Relaxed structures from a DFT study of Rh(CH2CHCH2)2 adsorbed on Rh(111)

They can include metastable forms and reference structures, such as a clean host or a free molecule. Learned potentials proposed many of the starting structures, and made any amorphous part.

A slab (C6H10Rh65), relaxed in rev-vdW-DF2 with the first 32 atoms held:
81
Lattice="10.7803 0 0 -5.3901 9.336 0 0 0 25" pbc="T T F"
Rh 0 1.556 6
Rh 2.695 1.556 6
Rh 5.39 1.556 6
Rh 8.085 1.556 6
Rh -1.347 3.89 6
Rh 1.347 3.89 6
Rh 4.043 3.89 6
Rh 6.738 3.89 6
Rh -2.695 6.224 6
Rh 0 6.224 6
Rh 2.695 6.224 6
Rh 5.39 6.224 6
Rh -4.043 8.558 6
Rh -1.348 8.558 6
Rh 1.348 8.558 6
Rh 4.043 8.558 6
Rh 1.347 0.778 8.2
Rh 4.043 0.778 8.2
Rh 6.738 0.778 8.2
Rh 9.433 0.778 8.2
Rh 0 3.112 8.2
Rh 2.695 3.112 8.2
Rh 5.39 3.112 8.2
Rh 8.085 3.112 8.2
Rh -1.347 5.446 8.2
Rh 1.347 5.446 8.2
Rh 4.043 5.446 8.2
Rh 6.738 5.446 8.2
Rh -2.695 7.78 8.2
Rh 0 7.78 8.2
Rh 2.695 7.78 8.2
Rh 5.39 7.78 8.2
Rh 5.373 0.007 10.367
Rh 8.085 0.01 10.368
Rh 1.343 2.336 10.36
Rh 4.038 2.344 10.364
Rh 9.426 2.335 10.352
Rh 6.732 2.36 10.374
Rh -2.7 4.681 10.375
Rh -0.017 4.674 10.37
Rh 2.694 4.675 10.363
Rh 5.405 4.685 10.39
Rh -4.042 7.002 10.389
Rh -1.37 7.002 10.386
Rh 1.336 7.006 10.367
Rh 4.052 6.999 10.369
Rh -2.707 9.33 10.37
Rh 5.391 9.33 10.37
Rh -0.006 1.573 12.518
Rh 2.686 1.571 12.528
Rh 5.38 1.576 12.532
Rh 8.068 1.562 12.527
Rh -1.315 3.874 12.527
Rh 1.348 3.895 12.53
Rh 4.025 3.894 12.531
Rh 0.008 6.228 12.543
Rh 2.657 6.229 12.526
Rh -1.332 8.586 12.525
Rh 1.328 8.575 12.529
Rh 3.991 8.586 12.523
Rh 6.714 3.901 12.566
Rh 5.319 6.256 12.612
Rh -4.062 8.574 12.613
Rh -2.679 6.246 12.689
C -2.919 7.02 14.627
C 5.354 7.012 14.599
C -4.182 7.783 14.607
Rh -2.586 4.555 14.698
H -2.037 7.606 14.928
H 4.458 7.57 14.907
H 8.357 1.855 15.027
H 5.396 6.017 15.076
H -4.19 8.761 15.118
H -3.014 6.176 15.437
C 8.877 2.69 15.519
H -0.819 2.571 15.587
H 6.216 3.039 15.633
C 6.833 3.758 16.18
C 8.181 3.456 16.498
H 6.286 4.481 16.79
H -2.08 3.948 17.325

A slab (C6H10Rh65), relaxed in rev-vdW-DF2 with the first 32 atoms held:
81
Lattice="10.7803 0 0 -5.3901 9.336 0 0 0 25" pbc="T T F"
Rh 0 1.556 6
Rh 2.695 1.556 6
Rh 5.39 1.556 6
Rh 8.085 1.556 6
Rh -1.347 3.89 6
Rh 1.347 3.89 6
Rh 4.043 3.89 6
Rh 6.738 3.89 6
Rh -2.695 6.224 6
Rh 0 6.224 6
Rh 2.695 6.224 6
Rh 5.39 6.224 6
Rh -4.043 8.558 6
Rh -1.348 8.558 6
Rh 1.348 8.558 6
Rh 4.043 8.558 6
Rh 1.347 0.778 8.2
Rh 4.043 0.778 8.2
Rh 6.738 0.778 8.2
Rh 9.433 0.778 8.2
Rh 0 3.112 8.2
Rh 2.695 3.112 8.2
Rh 5.39 3.112 8.2
Rh 8.085 3.112 8.2
Rh -1.347 5.446 8.2
Rh 1.347 5.446 8.2
Rh 4.043 5.446 8.2
Rh 6.738 5.446 8.2
Rh -2.695 7.78 8.2
Rh 0 7.78 8.2
Rh 2.695 7.78 8.2
Rh 5.39 7.78 8.2
Rh 1.335 7.003 10.347
Rh 2.691 0.008 10.365
Rh 5.384 0.011 10.362
Rh 8.084 0.005 10.358
Rh 10.777 0.002 10.361
Rh 1.352 2.344 10.37
Rh 6.734 2.345 10.37
Rh 9.427 2.34 10.358
Rh 4.044 2.354 10.383
Rh 0.001 4.664 10.373
Rh 2.701 4.67 10.377
Rh 5.385 4.66 10.413
Rh 8.064 4.659 10.395
Rh -1.358 6.995 10.364
Rh 4.047 6.991 10.362
Rh 6.731 6.994 10.367
Rh 2.682 1.548 12.527
Rh 5.403 1.512 12.508
Rh 8.113 1.539 12.515
Rh 0.006 1.557 12.53
Rh -1.322 3.887 12.527
Rh -2.7 6.239 12.527
Rh -0.016 6.232 12.526
Rh 2.657 6.279 12.489
Rh -4.048 8.556 12.534
Rh -1.356 8.556 12.529
Rh 1.34 8.554 12.517
Rh 4.047 8.576 12.525
Rh 1.355 3.891 12.558
Rh 5.371 6.253 12.576
Rh 4.058 3.869 12.744
Rh 6.768 3.879 12.72
C 6.027 3.181 14.69
Rh 3.483 5.546 14.654
H 6.326 2.133 14.842
C 4.578 3.46 14.778
C 7.031 4.177 14.826
H 3.981 2.584 15.065
H 8.034 3.882 15.143
H 6.73 5.192 15.107
H 1.85 7.633 15.374
H 4.318 8.121 15.471
H 4.43 4.232 15.621
C 2.53 6.959 15.903
C 3.925 7.218 15.944
H 1.085 5.342 16.089
C 2.108 5.659 16.301
H 4.542 6.804 16.749
H 2.591 5.161 17.147

A slab (C6H10Rh65), relaxed in rev-vdW-DF2 with the first 32 atoms held:
81
Lattice="10.7803 0 0 -5.3901 9.336 0 0 0 25" pbc="T T F"
Rh 0 1.556 6
Rh 2.695 1.556 6
Rh 5.39 1.556 6
Rh 8.085 1.556 6
Rh -1.347 3.89 6
Rh 1.347 3.89 6
Rh 4.043 3.89 6
Rh 6.738 3.89 6
Rh -2.695 6.224 6
Rh 0 6.224 6
Rh 2.695 6.224 6
Rh 5.39 6.224 6
Rh -4.043 8.558 6
Rh -1.348 8.558 6
Rh 1.348 8.558 6
Rh 4.043 8.558 6
Rh 1.347 0.778 8.2
Rh 4.043 0.778 8.2
Rh 6.738 0.778 8.2
Rh 9.433 0.778 8.2
Rh 0 3.112 8.2
Rh 2.695 3.112 8.2
Rh 5.39 3.112 8.2
Rh 8.085 3.112 8.2
Rh -1.347 5.446 8.2
Rh 1.347 5.446 8.2
Rh 4.043 5.446 8.2
Rh 6.738 5.446 8.2
Rh -2.695 7.78 8.2
Rh 0 7.78 8.2
Rh 2.695 7.78 8.2
Rh 5.39 7.78 8.2
Rh 10.761 0 10.372
Rh 1.332 2.337 10.366
Rh 4.039 2.331 10.366
Rh 6.727 2.331 10.358
Rh 9.425 2.335 10.363
Rh -2.696 4.674 10.362
Rh -0.004 4.681 10.376
Rh 2.684 4.679 10.363
Rh 5.383 4.672 10.363
Rh -4.043 7.005 10.364
Rh -1.339 7.003 10.373
Rh 1.338 7.018 10.395
Rh 4.026 7.01 10.368
Rh -2.69 9.331 10.373
Rh 0.012 9.332 10.385
Rh 2.674 9.334 10.381
Rh -0.018 1.562 12.539
Rh 2.671 1.569 12.533
Rh 5.372 1.592 12.531
Rh 8.059 1.615 12.529
Rh -1.362 3.901 12.529
Rh 1.342 3.886 12.526
Rh 4.031 3.896 12.531
Rh 6.727 3.904 12.529
Rh -2.713 6.229 12.527
Rh 2.714 6.21 12.534
Rh 5.389 6.221 12.529
Rh 4.059 8.533 12.535
Rh -4.055 8.567 12.527
Rh -1.382 8.592 12.528
Rh 0.007 6.226 12.61
Rh 1.325 8.559 12.757
C 0.172 6.654 14.65
Rh 8.368 0.156 14.659
C 0.415 8.106 14.724
H -0.515 8.716 14.678
H -0.816 6.34 15.027
H 0.983 6.045 15.077
H -0.212 1.614 15.173
H 5.317 8.4 15.308
C 1.391 8.644 15.678
C 9.643 1.521 15.757
C 4.414 8.451 15.925
H 9.185 2.469 16.048
H 6.444 0.227 16.189
H 4.094 7.503 16.363
H 1.781 7.896 16.384
C 9.401 0.34 16.511
H 8.745 0.355 17.386

A slab (C6H10Rh65), relaxed in rev-vdW-DF2 with the first 32 atoms held:
81
Lattice="10.7803 0 0 -5.3901 9.336 0 0 0 25" pbc="T T F"
Rh 0 1.556 6
Rh 2.695 1.556 6
Rh 5.39 1.556 6
Rh 8.085 1.556 6
Rh -1.347 3.89 6
Rh 1.347 3.89 6
Rh 4.043 3.89 6
Rh 6.738 3.89 6
Rh -2.695 6.224 6
Rh 0 6.224 6
Rh 2.695 6.224 6
Rh 5.39 6.224 6
Rh -4.043 8.558 6
Rh -1.348 8.558 6
Rh 1.348 8.558 6
Rh 4.043 8.558 6
Rh 1.347 0.778 8.2
Rh 4.043 0.778 8.2
Rh 6.738 0.778 8.2
Rh 9.433 0.778 8.2
Rh 0 3.112 8.2
Rh 2.695 3.112 8.2
Rh 5.39 3.112 8.2
Rh 8.085 3.112 8.2
Rh -1.347 5.446 8.2
Rh 1.347 5.446 8.2
Rh 4.043 5.446 8.2
Rh 6.738 5.446 8.2
Rh -2.695 7.78 8.2
Rh 0 7.78 8.2
Rh 2.695 7.78 8.2
Rh 5.39 7.78 8.2
Rh -0.005 0.013 10.363
Rh 2.695 0.014 10.369
Rh 5.383 0.027 10.381
Rh 8.078 0.009 10.358
Rh -1.352 2.349 10.377
Rh 1.35 2.349 10.381
Rh 4.041 2.336 10.377
Rh 6.72 2.331 10.381
Rh -2.689 4.663 10.373
Rh 0.001 4.662 10.379
Rh 2.682 4.657 10.389
Rh 5.389 4.662 10.364
Rh -1.346 7.005 10.364
Rh 1.343 7.006 10.361
Rh 4.036 7 10.36
Rh 6.736 7 10.356
Rh -0.032 1.529 12.526
Rh 2.638 1.5 12.539
Rh 8.072 1.557 12.519
Rh 6.731 3.909 12.521
Rh 4.069 3.982 12.539
Rh -2.702 6.232 12.529
Rh 5.391 6.239 12.527
Rh -0.007 6.255 12.516
Rh 2.683 6.258 12.528
Rh -4.056 8.543 12.525
Rh -1.371 8.56 12.521
Rh 1.343 8.56 12.519
Rh 4.034 8.559 12.53
Rh -1.334 3.88 12.622
Rh 5.378 1.572 12.73
Rh 1.359 3.895 12.75
Rh 3.099 2.789 14.558
C -0.788 3.813 14.655
C 5.728 1.325 14.817
C 0.609 4.261 14.783
H 0.721 5.359 14.817
H 6.82 1.46 14.899
H 5.441 0.288 15.045
H -0.967 2.799 15.043
H -1.529 4.533 15.042
C 4.984 2.315 15.596
H 5.471 3.288 15.732
C 1.544 3.558 15.673
H 1.104 2.698 16.204
C 3.865 1.999 16.398
H 2.074 4.233 16.365
H 3.544 0.956 16.486
H 3.595 2.65 17.231

A slab (C6H10Rh65), relaxed in rev-vdW-DF2 with the first 32 atoms held:
81
Lattice="10.7803 0 0 -5.3901 9.336 0 0 0 25" pbc="T T F"
Rh 0 1.556 6
Rh 2.695 1.556 6
Rh 5.39 1.556 6
Rh 8.085 1.556 6
Rh -1.347 3.89 6
Rh 1.347 3.89 6
Rh 4.043 3.89 6
Rh 6.738 3.89 6
Rh -2.695 6.224 6
Rh 0 6.224 6
Rh 2.695 6.224 6
Rh 5.39 6.224 6
Rh -4.043 8.558 6
Rh -1.348 8.558 6
Rh 1.348 8.558 6
Rh 4.043 8.558 6
Rh 1.347 0.778 8.2
Rh 4.043 0.778 8.2
Rh 6.738 0.778 8.2
Rh 9.433 0.778 8.2
Rh 0 3.112 8.2
Rh 2.695 3.112 8.2
Rh 5.39 3.112 8.2
Rh 8.085 3.112 8.2
Rh -1.347 5.446 8.2
Rh 1.347 5.446 8.2
Rh 4.043 5.446 8.2
Rh 6.738 5.446 8.2
Rh -2.695 7.78 8.2
Rh 0 7.78 8.2
Rh 2.695 7.78 8.2
Rh 5.39 7.78 8.2
Rh 0 0.002 10.363
Rh 5.376 0.002 10.391
Rh 8.07 0.005 10.365
Rh 1.356 2.331 10.383
Rh 4.045 2.327 10.374
Rh 6.724 2.334 10.371
Rh 9.422 2.344 10.363
Rh -2.699 4.681 10.374
Rh -0.01 4.678 10.362
Rh 2.692 4.667 10.364
Rh 5.383 4.667 10.361
Rh -4.04 7.007 10.365
Rh -1.344 7.02 10.38
Rh 1.337 7.016 10.362
Rh 4.035 7.006 10.364
Rh -2.685 9.328 10.383
Rh -0.031 1.569 12.531
Rh 2.642 1.568 12.543
Rh 8.083 1.564 12.527
Rh -1.357 3.898 12.533
Rh 1.33 3.905 12.531
Rh 4.032 3.907 12.526
Rh 6.722 3.896 12.525
Rh -2.742 6.224 12.534
Rh 0.031 6.217 12.54
Rh 2.688 6.226 12.534
Rh 5.367 6.227 12.525
Rh 1.362 8.545 12.539
Rh -4.096 8.555 12.527
Rh 4.026 8.565 12.531
Rh 5.4 1.553 12.605
Rh -1.38 8.588 12.726
C 3.847 0.363 14.633
H 2.896 0.963 14.552
C 5.057 1.206 14.633
Rh -1.408 6.784 14.665
H 4.901 2.223 15.029
H 5.936 0.723 15.083
H -0.762 4.269 15.272
H 7.555 4.966 15.315
C -1.697 8.61 15.611
C -0.571 5.181 15.849
C -2.899 5.822 15.913
H -2.693 8.566 16.076
H 0.463 5.318 16.17
H -3.702 6.451 16.303
H -0.889 8.59 16.362
C -1.632 5.815 16.549
H -1.433 6.458 17.411
